Relaxed structures: CdAs2

One point defect at a time was put into CdAs2: As vacancy (site 1 of 2); H interstitial. The perfect cell has 24 atoms. Its lattice was held, and the atoms relaxed.

CdAs2 (P41212), relaxed in r2SCAN (our DFT code):
{"group": "P4_12_12", "cell": {"a": 5.639, "c": 20.717}, "sites": [["As", "8b", 0.0083, 0.024, 0.1268], ["As", "8b", 0.1847, 0.7086, 0.0606], ["Cd", "8b", 0.1287, 0.3552, 0.2994]]}

CdAs2 (P41212), relaxed in PBEsol (Quantum ESPRESSO):
{"group": "P4_12_12", "cell": {"a": 5.61, "c": 20.637}, "sites": [["As", "8b", 0.005, 0.0264, 0.1266], ["As", "8b", 0.1829, 0.7084, 0.06], ["Cd", "8b", 0.1274, 0.3542, 0.2991]]}

CdAs2 (P41212), relaxed in BEEF-vdW (VASP):
{"group": "P4_12_12", "cell": {"a": 5.763, "c": 21.197}, "sites": [["As", "8b", 0.0082, 0.0237, 0.1269], ["As", "8b", 0.1856, 0.709, 0.0611], ["Cd", "8b", 0.1295, 0.3578, 0.299]]}

CdAs2 (P41212), relaxed in LDA (CP2K):
{"group": "P4_12_12", "cell": {"a": 5.563, "c": 20.456}, "sites": [["As", "8b", 0.0048, 0.0262, 0.1264], ["As", "8b", 0.1821, 0.7072, 0.0597], ["Cd", "8b", 0.1278, 0.3529, 0.2992]]}

A neutral As vacancy (site 1 of 2) in CdAs2 (P41212), 24-atom cell, relaxed in r2SCAN (our DFT code):
23
Lattice="5.6395 0 0 0 5.6395 0 0 0 20.7172" pbc="T T T"
Cd 4.815 2.457 0.973
As 1.043 4.249 1.522
As 2.686 2.893 2.654
As 1.367 1.031 3.458
Cd 3.119 4.972 4.446
Cd 0.839 1.902 5.949
As 4.559 3.849 6.342
As 2.735 2.825 7.665
As 5.582 5.586 7.661
As 1.71 4.542 9.018
Cd 3.603 0.799 9.269
Cd 0.87 3.54 11.35
As 4.632 1.629 11.591
As 2.913 2.675 12.913
As 0.008 5.498 12.974
As 3.929 4.446 14.294
Cd 2.056 0.719 14.547
Cd 4.955 3.627 16.626
As 1.238 1.758 16.863
As 0.201 0.026 18.173
As 3.007 2.749 18.263
As 4.054 0.996 19.562
Cd 2.083 4.756 19.871

A neutral As vacancy (site 1 of 2) in CdAs2 (P41212), 24-atom cell, relaxed in PBEsol (Quantum ESPRESSO):
23
Lattice="5.6099 0 0 0 5.6099 0 0 0 20.6367" pbc="T T T"
Cd 4.785 2.495 1.014
As 1.063 4.278 1.539
As 2.671 2.859 2.676
As 1.305 0.95 3.349
Cd 3.039 4.928 4.478
Cd 0.808 1.838 5.866
As 4.529 3.791 6.294
As 2.689 2.75 7.6
As 5.542 5.546 7.623
As 1.709 4.496 8.978
Cd 3.579 0.779 9.228
Cd 0.872 3.515 11.297
As 4.615 1.623 11.525
As 2.884 2.654 12.868
As 0.034 5.464 12.917
As 3.906 4.433 14.253
Cd 2.046 0.719 14.505
Cd 4.948 3.644 16.565
As 1.245 1.789 16.796
As 0.229 0.04 18.122
As 3.018 2.787 18.203
As 4.055 1.025 19.523
Cd 2.106 4.771 19.809

A neutral As vacancy (site 1 of 2) in CdAs2 (P41212), 24-atom cell, relaxed in BEEF-vdW (VASP):
23
Lattice="5.7635 0 0 0 5.7635 0 0 0 21.1965" pbc="T T T"
Cd 4.953 2.538 0.949
As 1.085 4.363 1.606
As 2.779 2.98 2.72
As 1.432 1.078 3.511
Cd 3.218 5.139 4.579
Cd 0.878 1.937 6.074
As 4.654 3.916 6.503
As 5.701 5.695 7.832
As 2.792 2.878 7.854
As 1.737 4.629 9.219
Cd 3.681 0.789 9.493
Cd 0.862 3.611 11.603
As 4.721 1.651 11.868
As 2.968 2.724 13.206
As 0.001 5.61 13.277
As 4.012 4.529 14.612
Cd 2.115 0.728 14.892
Cd 5.05 3.691 17.003
As 1.255 1.79 17.255
As 0.193 0.028 18.589
As 3.052 2.813 18.682
As 4.128 1.025 19.994
Cd 2.1 4.869 20.355

A neutral As vacancy (site 1 of 2) in CdAs2 (P41212), 24-atom cell, relaxed in LDA (CP2K):
23
Lattice="5.5629 0 0 0 5.5629 0 0 0 20.456" pbc="T T T"
Cd 4.735 2.462 1.034
As 1.045 4.242 1.515
As 2.638 2.831 2.655
As 1.275 0.928 3.314
Cd 3.013 4.874 4.428
Cd 0.795 1.806 5.815
As 4.5 3.753 6.228
As 2.67 2.717 7.523
As 5.501 5.495 7.559
As 1.708 4.455 8.904
Cd 3.555 0.775 9.142
Cd 0.875 3.489 11.2
As 4.583 1.618 11.414
As 2.862 2.637 12.758
As 0.039 5.422 12.8
As 3.872 4.407 14.137
Cd 2.024 0.72 14.375
Cd 4.905 3.625 16.427
As 1.23 1.783 16.643
As 0.227 0.044 17.968
As 2.993 2.77 18.045
As 4.02 1.019 19.366
Cd 2.093 4.736 19.631

A neutral H interstitial in CdAs2 (P41212), 24-atom cell, relaxed in r2SCAN (our DFT code):
25
Lattice="5.6395 0 0 0 5.6395 0 0 0 20.7172" pbc="T T T"
Cd 4.894 2.124 1.005
As 1.112 4.006 1.223
As 2.843 2.975 2.522
As 0.115 0.152 2.576
As 1.84 1.196 3.876
Cd 3.695 4.955 4.089
Cd 0.759 2.061 6.101
As 4.532 3.925 6.353
As 5.545 0.036 7.651
As 2.742 2.918 7.679
As 1.733 4.689 8.968
Cd 3.596 0.932 9.242
Cd 0.414 3.622 10.92
As 4.587 1.61 11.609
H 2.141 3.366 12.259
As 0.139 5.442 12.857
As 3.095 2.655 13.235
As 4.101 4.578 14.356
Cd 2.007 0.554 14.594
Cd 5.03 3.639 16.63
As 1.241 1.744 16.804
As 0.222 0.036 18.146
As 3.028 2.761 18.145
As 4.073 1.05 19.469
Cd 2.211 4.816 19.703

A neutral H interstitial in CdAs2 (P41212), 24-atom cell, relaxed in PBEsol (Quantum ESPRESSO):
25
Lattice="5.6099 0 0 0 5.6099 0 0 0 20.6367" pbc="T T T"
Cd 4.867 2.126 0.995
As 1.103 3.988 1.203
As 2.85 2.976 2.516
As 0.1 0.167 2.559
As 1.844 1.192 3.873
Cd 3.685 4.941 4.079
Cd 0.741 2.039 6.069
As 4.506 3.891 6.314
As 5.5 0.049 7.626
As 2.71 2.876 7.64
As 1.724 4.666 8.939
Cd 3.565 0.925 9.214
Cd 0.411 3.582 10.864
As 4.545 1.598 11.557
H 2.033 3.382 12.259
As 0.162 5.407 12.786
As 3.053 2.635 13.199
As 4.09 4.554 14.31
Cd 2.003 0.538 14.537
Cd 5.033 3.624 16.556
As 1.25 1.741 16.725
As 0.249 0.018 18.082
As 3.042 2.765 18.066
As 4.064 1.037 19.406
Cd 2.224 4.782 19.63

A neutral H interstitial in CdAs2 (P41212), 24-atom cell, relaxed in BEEF-vdW (VASP):
25
Lattice="5.7635 0 0 0 5.7635 0 0 0 21.1965" pbc="T T T"
Cd 5.011 2.179 1.021
As 1.131 4.112 1.263
As 0.113 0.17 2.645
As 2.897 3.05 2.57
As 1.877 1.235 3.955
Cd 3.757 5.063 4.188
Cd 0.768 2.122 6.225
As 4.615 4.012 6.5
As 5.668 0.032 7.804
As 2.785 2.997 7.859
As 1.771 4.813 9.157
Cd 3.703 0.965 9.458
Cd 0.42 3.662 11.135
As 4.704 1.609 11.901
H 2.255 3.404 12.538
As 0.13 5.51 13.161
As 3.185 2.7 13.563
As 4.173 4.691 14.695
Cd 2.011 0.569 14.939
Cd 5.137 3.714 17.008
As 1.279 1.793 17.212
As 0.227 0.047 18.56
As 3.106 2.826 18.584
As 4.167 1.076 19.917
Cd 2.25 4.941 20.17

A neutral H interstitial in CdAs2 (P41212), 24-atom cell, relaxed in LDA (CP2K):
25
Lattice="5.5629 0 0 0 5.5629 0 0 0 20.456" pbc="T T T"
Cd 4.819 2.102 0.99
As 1.089 3.943 1.187
As 0.098 0.16 2.535
As 2.827 2.946 2.498
As 1.833 1.17 3.845
Cd 3.662 4.891 4.041
Cd 0.744 2.013 6.02
As 4.479 3.849 6.254
As 5.461 0.045 7.562
As 2.696 2.841 7.572
As 1.722 4.625 8.865
Cd 3.543 0.913 9.131
Cd 0.425 3.574 10.791
As 4.521 1.596 11.444
H 2.034 3.333 12.12
As 0.15 5.376 12.686
As 3.039 2.614 13.08
As 4.034 4.53 14.194
Cd 1.979 0.564 14.402
Cd 4.975 3.604 16.414
As 1.222 1.737 16.573
As 0.238 0.02 17.925
As 3.007 2.744 17.908
As 4.015 1.024 19.243
Cd 2.193 4.737 19.455
